Relaxed structures from a DFT study of the reaction C2H2* → 2 CH* on Rh(111) precovered with 23.8 B per nm²

They can include metastable forms and reference structures, such as a clean host or a free molecule. Learned potentials proposed many of the starting structures, and made any amorphous part.

A slab (B24Rh64), relaxed in rev-vdW-DF2 with the first 32 atoms held:
88
Lattice="10.7803 0 0 -5.3901 9.336 0 0 0 25" pbc="T T F"
Rh 0 1.556 6
Rh 2.695 1.556 6
Rh 5.39 1.556 6
Rh 8.085 1.556 6
Rh -1.347 3.89 6
Rh 1.347 3.89 6
Rh 4.043 3.89 6
Rh 6.738 3.89 6
Rh -2.695 6.224 6
Rh 0 6.224 6
Rh 2.695 6.224 6
Rh 5.39 6.224 6
Rh -4.043 8.558 6
Rh -1.348 8.558 6
Rh 1.348 8.558 6
Rh 4.043 8.558 6
Rh 1.347 0.778 8.2
Rh 4.043 0.778 8.2
Rh 6.738 0.778 8.2
Rh 9.433 0.778 8.2
Rh 0 3.112 8.2
Rh 2.695 3.112 8.2
Rh 5.39 3.112 8.2
Rh 8.085 3.112 8.2
Rh -1.347 5.446 8.2
Rh 1.347 5.446 8.2
Rh 4.043 5.446 8.2
Rh 6.738 5.446 8.2
Rh -2.695 7.78 8.2
Rh 0 7.78 8.2
Rh 2.695 7.78 8.2
Rh 5.39 7.78 8.2
Rh 1.345 2.318 10.338
Rh -1.356 2.388 10.315
Rh -1.328 7.002 10.307
Rh 0.069 9.283 10.339
Rh 8.07 0.014 10.414
Rh 4.053 2.344 10.356
Rh 6.654 2.374 10.37
Rh 2.711 4.68 10.432
Rh 8.043 4.687 10.427
Rh 1.36 7.004 10.425
Rh 0.041 4.656 10.483
Rh 4.032 6.966 10.502
Rh 6.74 6.992 10.45
Rh -2.649 9.328 10.518
Rh 5.387 9.33 10.522
Rh 5.323 4.657 11.006
B 9.355 1.01 11.812
B -1.31 5.677 11.923
B 1.342 0.764 11.995
B 2.836 1.836 11.972
B 1.46 8.522 11.96
B 7.169 3.561 12.055
B 5.446 6.599 12.057
Rh 4.711 0.948 12.518
B 3.693 4.465 12.518
Rh 1.553 3.536 12.562
Rh -1.535 3.63 12.575
Rh 2.326 6.119 12.705
Rh -1.715 7.87 12.666
Rh 7.465 1.504 12.751
Rh 3.642 8.527 12.882
Rh 7.425 5.694 13.129
Rh -4.392 8.27 13.077
Rh -0.134 1.507 13.425
Rh 5.656 3.425 13.536
Rh -0.458 5.764 13.899
Rh 4.743 6.178 14.031
Rh 1.093 8.497 13.98
Rh 2.502 1.104 14.074
B -0.187 3.552 14.133
B 5.941 1.333 14.237
B 4.95 9.183 14.411
B 4.379 2.058 14.545
B -2.228 6.927 14.461
B 1.33 2.797 14.6
Rh 3.215 3.898 14.574
B 6.237 4.964 14.57
B -0.704 7.775 14.591
B 4.646 0.274 14.69
B 1.543 6.019 14.749
B 1.052 4.45 14.83
B 2.67 7.139 14.826
B 4.008 7.964 15.033
B -2.092 8.579 15.056
B 5.641 7.728 15.212
B -3.638 8.242 15.161
